Relaxed structures: BaY on amorphous SiO2

The learned potential PET-MAD made the oxide and the electrode by melting and quenching. DFT then relaxed the atoms toward forces of 0.1 eV/Å.

A periodic stack of oxide and electrode (Ba13O68Si34Y12), relaxed in r2SCAN:
127
Lattice="10.5 0 0 0 10.5 0 0 0 26.9007" pbc="T T T"
O 4.508 1.859 0.323
Si 8.913 7.834 0.959
O 7.482 8.589 1.119
Si 5.968 9.133 1.248
O 2.454 0.674 1.25
O 10.004 8.793 1.641
O 9.176 6.396 1.69
Si 5.033 1.599 1.833
O 5.777 0.155 1.889
O 5.241 8.004 2.137
O 0.351 0.597 2.395
O 5.719 2.948 2.505
O 1.254 6.139 2.637
Si 1.9 1.071 2.763
Si 9.987 9.853 2.827
O 3.725 1.885 2.92
O 3.474 4.578 2.936
Si 10.152 5.92 2.917
O 9.964 4.346 3.208
O 8.467 10.286 3.258
Si 4.395 3.358 3.44
O 1.343 2.474 3.471
Si 2.511 5.742 3.601
Si 5.006 7.532 3.637
O 3.489 7.024 3.78
O 2.469 10.449 3.858
O 9.08 2.155 4.125
Si 10.435 3.067 4.09
O 6.06 6.43 4.242
O 9.68 6.779 4.215
O 0.141 9.26 4.187
Si 8.297 0.808 4.509
O 5.258 8.842 4.573
O 6.713 0.961 4.826
O 4.657 3.507 5.01
O 1.943 5.304 5.029
Si 2.778 10.373 5.43
O 0.268 3.391 5.639
O 4.016 0.927 5.69
Si 10.429 9.715 5.713
O 9.097 0.166 5.815
Si 6.508 6.331 5.819
Si 9.548 6.901 5.82
Si 5.625 0.914 6.038
O 7.948 6.989 6.147
Si 4.96 8.736 6.168
O 3.351 9.031 6.235
O 1.305 10.497 6.197
O 6.51 4.795 6.27
Si 1.133 4.673 6.371
Si 5.287 3.728 6.523
O 10.112 8.317 6.479
O 10.276 5.698 6.55
O 5.437 7.276 6.667
O 5.808 9.978 6.843
O 5.954 2.237 6.904
O 4.425 4.115 7.763
Ba 9.959 2.956 8.575
Ba 8.183 8.99 8.869
Ba 2.445 10.095 9.09
Ba 2.796 5.387 9.266
Ba 5.797 2.535 9.752
Y 8.11 5.776 11.062
Y 0.408 7.52 11.709
Y 0.094 0.472 12.032
Y 10.31 3.832 12.146
Y 2.94 2.478 12.412
Y 3.167 9.235 12.609
Ba 4.998 6.015 12.67
Ba 7.29 9.268 13.409
Ba 7.119 2.737 13.747
Y 1.885 5.668 14.159
Y 9.093 5.92 14.482
Y 0.729 9.189 15.047
Y 0.815 2.492 15.057
Y 4 0.576 15.225
Y 3.943 7.88 15.678
Ba 4.471 4.101 16.549
Ba 7.288 7.674 17.488
Ba 8.415 1.279 17.768
Ba 0.955 6.568 17.956
Ba 4.305 10.438 18.879
O 7.059 10.298 19.444
Si 10.212 9.247 19.567
O 10.242 0.42 20.04
O 6.435 7.922 20.252
O 1.194 8.805 20.362
O 8.964 8.768 20.646
Si 7.419 9.271 20.6
O 2.186 6.426 20.846
O 4.735 5.873 20.893
O 3.846 8.404 20.895
Si 5.18 7.424 21.141
Si 2.254 8.021 21.241
O 0.535 2.559 21.302
Si 0.012 1.029 21.5
O 2.788 3.962 21.452
Si 3.31 5.479 21.58
O 6.955 9.706 22.111
Si 1.432 3.514 22.243
O 1.019 0.194 22.534
O 9.279 0.896 22.613
O 0.597 4.84 22.708
O 5.609 7.57 22.696
O 2.062 8.106 22.855
O 3.433 5.921 23.148
Si 6.409 8.824 23.346
O 1.866 2.748 23.598
Si 10.327 0.177 23.691
Si 2.669 7.098 23.987
O 9.546 6.437 24.114
Si 0.292 5.393 24.22
O 9.979 9.201 24.248
O 5.361 9.7 24.215
O 7.577 8.224 24.284
Si 9.097 7.898 24.705
O 1.506 6.314 24.797
O 0.118 1.245 24.895
Si 1.025 2.606 24.98
O 3.548 7.957 25.033
O 0.18 4.017 25.131
Si 4.335 9.329 25.412
O 3.294 0.047 25.69
O 2.094 2.39 26.173
O 9.212 7.714 26.295
O 5.234 9.11 26.727
Si 3.055 1.236 26.772
